Relaxed crystal structures

KSrCeNbO6 (F-43m), relaxed in r2SCAN+rVV10:
{"group": "F-43m", "cell": {"a": 8.392}, "sites": [["K", "4a", 0, 0, 0], ["Sr", "4b", 0.5, 0.5, 0.5], ["Ce", "4c", 0.25, 0.25, 0.25], ["Nb", "4d", 0.75, 0.75, 0.75], ["O", "24g", 0.5138, 0.25, 0.25]]}

KSrTiNbO6 (F-43m), relaxed in r2SCAN+rVV10:
{"group": "F-43m", "cell": {"a": 7.889}, "sites": [["K", "4a", 0, 0, 0], ["Sr", "4b", 0.5, 0.5, 0.5], ["Ti", "4c", 0.25, 0.25, 0.25], ["Nb", "4d", 0.75, 0.75, 0.75], ["O", "24g", 0.4985, 0.25, 0.25]]}

BaSrTiSnO6 (F-43m), relaxed in r2SCAN+rVV10:
{"group": "F-43m", "cell": {"a": 8.026}, "sites": [["Ba", "4a", 0, 0, 0], ["Sr", "4b", 0.5, 0.5, 0.5], ["Ti", "4c", 0.25, 0.25, 0.25], ["Sn", "4d", 0.75, 0.75, 0.75], ["O", "24g", 0.4943, 0.25, 0.25]]}

BaSrTiSnO6 (Pmm2), relaxed in r2SCAN+rVV10:
{"group": "Pmm2", "cell": {"a": 5.671, "b": 5.651, "c": 4.059}, "sites": [["Ba", "1c", 0.5, 0, 0.01], ["Sr", "1b", 0, 0.5, 0.0196], ["Ti", "1a", 0, 0, 0.5357], ["Sn", "1d", 0.5, 0.5, 0.5035], ["O", "1a", 0, 0, 0.9871], ["O", "1d", 0.5, 0.5, 0.002], ["O", "4i", 0.24, 0.2478, 0.4969]]}

BaSrTiGeO6 (Pmmm), relaxed in r2SCAN+rVV10:
{"group": "Pmmm", "cell": {"a": 5.493, "b": 5.487, "c": 3.915}, "sites": [["Ba", "1b", 0.5, 0, 0], ["Sr", "1e", 0, 0.5, 0], ["Ti", "1c", 0, 0, 0.5], ["Ge", "1h", 0.5, 0.5, 0.5], ["O", "1a", 0, 0, 0], ["O", "1f", 0.5, 0.5, 0], ["O", "4z", 0.2498, 0.2589, 0.5]]}

SrHfZrSnO6 (R3), relaxed in r2SCAN+rVV10:
{"group": "R3", "cell": {"a": 5.82, "c": 14.325}, "sites": [["Sn", "3a", 0, 0, 0.005], ["Sr", "3a", 0, 0, 0.4828], ["Zr", "3a", 0, 0, 0.2261], ["Hf", "3a", 0, 0, 0.7196], ["O", "9b", 0.4633, 0.0104, 0.962], ["O", "9b", 0.9761, 0.5462, 0.4531]]}

BaSrYSbO6 (F-43m), relaxed in r2SCAN+rVV10:
{"group": "F-43m", "cell": {"a": 8.348}, "sites": [["Ba", "4a", 0, 0, 0], ["Sr", "4b", 0.5, 0.5, 0.5], ["Y", "4c", 0.25, 0.25, 0.25], ["Sb", "4d", 0.75, 0.75, 0.75], ["O", "24g", 0.5133, 0.25, 0.25]]}

BaSrHfZrO6 (P4mm), relaxed in r2SCAN+rVV10:
{"group": "P4mm", "cell": {"a": 4.15, "c": 8.302}, "sites": [["Ba", "1a", 0, 0, 0], ["Sr", "1a", 0, 0, 0.5018], ["Zr", "1b", 0.5, 0.5, 0.2541], ["Hf", "1b", 0.5, 0.5, 0.7477], ["O", "1b", 0.5, 0.5, 0.9995], ["O", "1b", 0.5, 0.5, 0.502], ["O", "2c", 0.5, 0, 0.2576], ["O", "2c", 0.5, 0, 0.7446]]}

BaSrHfTiO6 (P4mm), relaxed in r2SCAN:
{"group": "P4mm", "cell": {"a": 4.065, "c": 8.073}, "sites": [["Ba", "1a", 0, 0, 0.005], ["Sr", "1a", 0, 0, 0.4841], ["Ti", "1b", 0.5, 0.5, 0.25], ["Hf", "1b", 0.5, 0.5, 0.7417], ["O", "1b", 0.5, 0.5, 0.0006], ["O", "1b", 0.5, 0.5, 0.4807], ["O", "2c", 0.5, 0, 0.2484], ["O", "2c", 0.5, 0, 0.7294]]}

BaSrHfGeO6 (Pmmm), relaxed in r2SCAN+rVV10:
{"group": "Pmmm", "cell": {"a": 5.587, "b": 5.589, "c": 4.068}, "sites": [["Ba", "1b", 0.5, 0, 0], ["Sr", "1e", 0, 0.5, 0], ["Hf", "1c", 0, 0, 0.5], ["Ge", "1h", 0.5, 0.5, 0.5], ["O", "1a", 0, 0, 0], ["O", "1f", 0.5, 0.5, 0], ["O", "4z", 0.2577, 0.2651, 0.5]]}

BaSrTaSbO6 (R3), relaxed in r2SCAN+rVV10:
{"group": "R3", "cell": {"a": 5.847, "c": 16.231}, "sites": [["Ba", "3a", 0, 0, 0.255], ["Sr", "3a", 0, 0, 0.7752], ["Sb", "3a", 0, 0, 0.0118], ["Ta", "3a", 0, 0, 0.4892], ["O", "9b", 0.1026, 0.3428, 0.0708], ["O", "9b", 0.8892, 0.6472, 0.8782]]}

SrAlSnTaO6 (R3m), relaxed in r2SCAN+rVV10:
{"group": "R3m", "cell": {"a": 5.521, "c": 13.476}, "sites": [["Sr", "3a", 0, 0, 0], ["Al", "3a", 0, 0, 0.2508], ["Sn", "3a", 0, 0, 0.4788], ["Ta", "3a", 0, 0, 0.7551], ["O", "9b", 0.1582, 0.8418, 0.3425], ["O", "9b", 0.1691, 0.8309, 0.8402]]}
